Relaxed structures from a DFT study of C on As's site next to a vacancy of As in GaAs (F-43m)

They can include metastable forms, forms that only their symmetry keeps from distorting, and reference structures, such as a clean host or a free molecule. Many lattices were held, and may come from another functional. Learned potentials proposed many of the starting structures, and made any amorphous part.

A supercell with the defect (106 As, 1 C and 108 Ga atoms), relaxed in r2SCAN:
215
Lattice="0 0 -17.0037 17.0042 0 0 0 -17.0043 0" pbc="T T T"
Ga 2.866 -14.144 -16.974
Ga 2.845 -8.499 -16.983
Ga 8.481 -8.464 -17.001
Ga 3.327 -3.325 -16.991
Ga 8.483 -2.826 -16.993
Ga 14.2 -2.787 -16.993
As 15.775 -1.353 -15.784
As 1.428 -15.619 -15.661
As 1.484 -4.254 -15.658
As 7.036 -4.275 -15.65
As 4.25 -1.477 -15.658
As 7.077 -15.595 -15.588
As 12.77 -15.595 -15.601
As 9.921 -12.76 -15.59
As 15.597 -12.753 -15.595
As 4.268 -12.724 -15.569
As 1.421 -9.92 -15.583
As 7.093 -9.909 -15.585
As 12.756 -9.918 -15.59
As 9.926 -7.071 -15.59
As 15.596 -7.08 -15.588
As 4.285 -7.037 -15.647
As 12.774 -4.229 -15.596
As 9.92 -1.418 -15.587
Ga 0.045 -2.79 -14.257
Ga 14.273 -0.013 -14.273
Ga 0.013 -14.201 -14.211
Ga 5.669 -14.173 -14.17
Ga 11.347 -14.18 -14.175
Ga 2.841 -11.324 -14.156
Ga 8.506 -11.338 -14.169
Ga 14.176 -11.339 -14.174
Ga 0.006 -8.504 -14.17
Ga 5.674 -8.469 -14.195
Ga 11.339 -8.496 -14.174
Ga 2.86 -5.695 -14.182
Ga 8.475 -5.66 -14.201
Ga 14.183 -5.652 -14.177
Ga 5.691 -2.851 -14.185
Ga 11.346 -2.827 -14.172
Ga 2.816 -0.032 -14.227
Ga 8.502 -0.002 -14.174
As 4.244 -15.618 -12.788
As 9.921 -15.591 -12.755
As 15.604 -15.598 -12.774
As 1.423 -12.771 -12.77
As 12.756 -12.756 -12.757
As 4.26 -9.895 -12.755
As 9.922 -9.916 -12.753
As 15.591 -9.919 -12.753
As 1.423 -7.083 -12.756
As 7.086 -7.076 -12.752
As 12.761 -7.075 -12.759
As 4.256 -4.253 -12.76
As 9.909 -4.246 -12.769
As 15.63 -4.221 -12.807
As 1.428 -1.423 -12.766
As 7.083 -1.419 -12.757
As 12.807 -1.404 -12.808
As 7.085 -12.756 -12.749
Ga 14.177 -14.181 -11.35
Ga 0.012 -5.645 -11.356
Ga 14.191 -2.829 -11.364
Ga 11.358 -0.007 -11.358
Ga 2.838 -14.188 -11.348
Ga 8.5 -14.177 -11.329
Ga 0.008 -11.346 -11.344
Ga 5.667 -11.335 -11.332
Ga 11.338 -11.337 -11.338
Ga 2.842 -8.492 -11.325
Ga 8.501 -8.499 -11.334
Ga 14.175 -8.495 -11.338
Ga 5.669 -5.662 -11.328
Ga 11.333 -5.662 -11.344
Ga 2.844 -2.837 -11.34
Ga 8.498 -2.836 -11.335
Ga 0.012 -0.005 -11.344
Ga 5.658 -0.009 -11.342
As 1.421 -15.593 -9.917
As 7.072 -15.597 -9.914
As 12.755 -15.59 -9.924
As 4.248 -12.765 -9.91
As 9.916 -12.754 -9.918
As 15.589 -12.758 -9.925
As 1.422 -9.921 -9.916
As 7.081 -9.916 -9.913
As 12.754 -9.915 -9.923
As 4.25 -7.071 -9.902
As 9.917 -7.078 -9.918
As 15.596 -7.067 -9.931
As 1.422 -4.245 -9.917
As 7.079 -4.242 -9.906
As 12.759 -4.24 -9.927
As 4.249 -1.419 -9.913
As 9.91 -1.412 -9.918
As 15.593 -1.418 -9.922
Ga 0.004 -14.17 -8.502
Ga 5.655 -14.197 -8.473
Ga 11.328 -14.177 -8.503
Ga 2.836 -11.336 -8.48
Ga 8.496 -11.34 -8.497
Ga 14.17 -11.337 -8.509
Ga 0.004 -8.487 -8.506
Ga 5.664 -8.498 -8.488
Ga 11.334 -8.5 -8.503
Ga 8.496 -5.664 -8.492
Ga 14.18 -5.66 -8.5
Ga 2.842 -5.64 -8.476
Ga 0.007 -2.83 -8.497
Ga 5.655 -2.832 -8.472
Ga 11.318 -2.838 -8.499
Ga 2.833 -0.006 -8.489
Ga 8.464 -0.012 -8.468
Ga 14.173 -0.002 -8.506
As 9.905 -15.592 -7.08
As 15.583 -15.583 -7.084
As 1.418 -12.764 -7.068
As 7.075 -12.76 -7.078
As 12.745 -12.752 -7.09
As 4.243 -9.897 -7.055
As 9.915 -9.918 -7.084
As 15.587 -9.909 -7.096
As 1.427 -7.075 -7.071
As 7.078 -7.078 -7.074
As 12.752 -7.075 -7.088
As 15.612 -4.252 -7.062
As 9.885 -4.237 -7.059
As 1.417 -1.42 -7.07
As 12.743 -1.413 -7.09
As 4.239 -15.625 -7.031
As 4.241 -4.228 -7.035
As 7.017 -1.409 -7.012
Ga 0.022 -16.976 -5.673
Ga 8.477 -14.188 -5.653
Ga 14.164 -14.16 -5.669
Ga 0.004 -11.318 -5.677
Ga 5.66 -11.339 -5.659
Ga 11.326 -11.34 -5.665
Ga 8.496 -8.501 -5.665
Ga 14.165 -8.5 -5.673
Ga 11.322 -5.664 -5.671
Ga 14.149 -2.846 -5.686
Ga 11.321 -0.004 -5.66
Ga 2.829 -14.194 -5.63
Ga 2.845 -8.456 -5.612
Ga 0.03 -5.67 -5.623
Ga 5.673 -5.663 -5.632
Ga 2.832 -2.791 -5.599
Ga 8.438 -2.837 -5.613
Ga 5.554 -0.06 -5.505
As 12.746 -15.584 -4.255
As 15.571 -12.715 -4.269
As 12.742 -9.91 -4.251
As 15.56 -1.376 -4.272
As 1.399 -15.603 -4.194
As 7.054 -15.609 -4.222
As 4.243 -12.756 -4.238
As 9.905 -12.761 -4.246
As 1.425 -9.914 -4.247
As 7.08 -9.921 -4.248
As 9.907 -7.075 -4.25
As 15.592 -7.088 -4.244
As 4.243 -7.013 -4.175
As 1.524 -4.284 -4.154
As 6.995 -4.222 -4.167
As 12.746 -4.249 -4.249
As 9.905 -1.422 -4.243
As 4.08 -1.45 -3.978
Ga 16.797 -3.039 -3.054
Ga 16.972 -14.135 -2.863
Ga 14.158 -16.973 -2.81
Ga 5.622 -14.204 -2.817
Ga 11.321 -14.18 -2.828
Ga 2.833 -11.333 -2.816
Ga 8.484 -11.346 -2.827
Ga 14.168 -11.313 -2.832
Ga 0.045 -8.472 -2.83
Ga 5.671 -8.488 -2.839
Ga 11.318 -8.497 -2.835
Ga 8.475 -5.655 -2.841
Ga 14.156 -5.683 -2.845
Ga 11.324 -2.834 -2.826
Ga 8.451 -0.051 -2.816
Ga 3.09 -5.487 -2.552
Ga 5.421 -3.058 -2.582
Ga 2.472 -0.07 -2.49
As 4.191 -15.622 -1.391
As 9.893 -15.613 -1.42
As 15.632 -15.594 -1.434
As 1.419 -12.759 -1.416
As 7.062 -12.772 -1.411
As 12.759 -12.758 -1.421
As 4.256 -9.911 -1.414
As 9.898 -9.91 -1.412
As 15.611 -9.897 -1.42
As 12.748 -7.086 -1.412
As 1.5 -7.05 -1.428
As 7.049 -7.046 -1.419
C 4.306 -4.313 -1.399
As 15.585 -4.274 -1.38
As 9.906 -4.246 -1.415
As 7.014 -1.495 -1.424
As 12.753 -1.416 -1.42
Ga 0.366 -0.063 -0.407
Ga 5.517 -5.512 -0.216
Ga 8.496 -14.18 0
Ga 14.196 -14.183 -0.006
Ga 0.013 -11.334 -0.007
Ga 5.675 -11.323 0.001
Ga 11.333 -11.335 -0.004
Ga 14.18 -8.5 -0.001
Ga 0.053 -5.715 -0.007
Ga 11.341 -5.645 -0.005
Ga 5.677 -0.013 -0.019
Ga 11.332 -0.001 -0.003
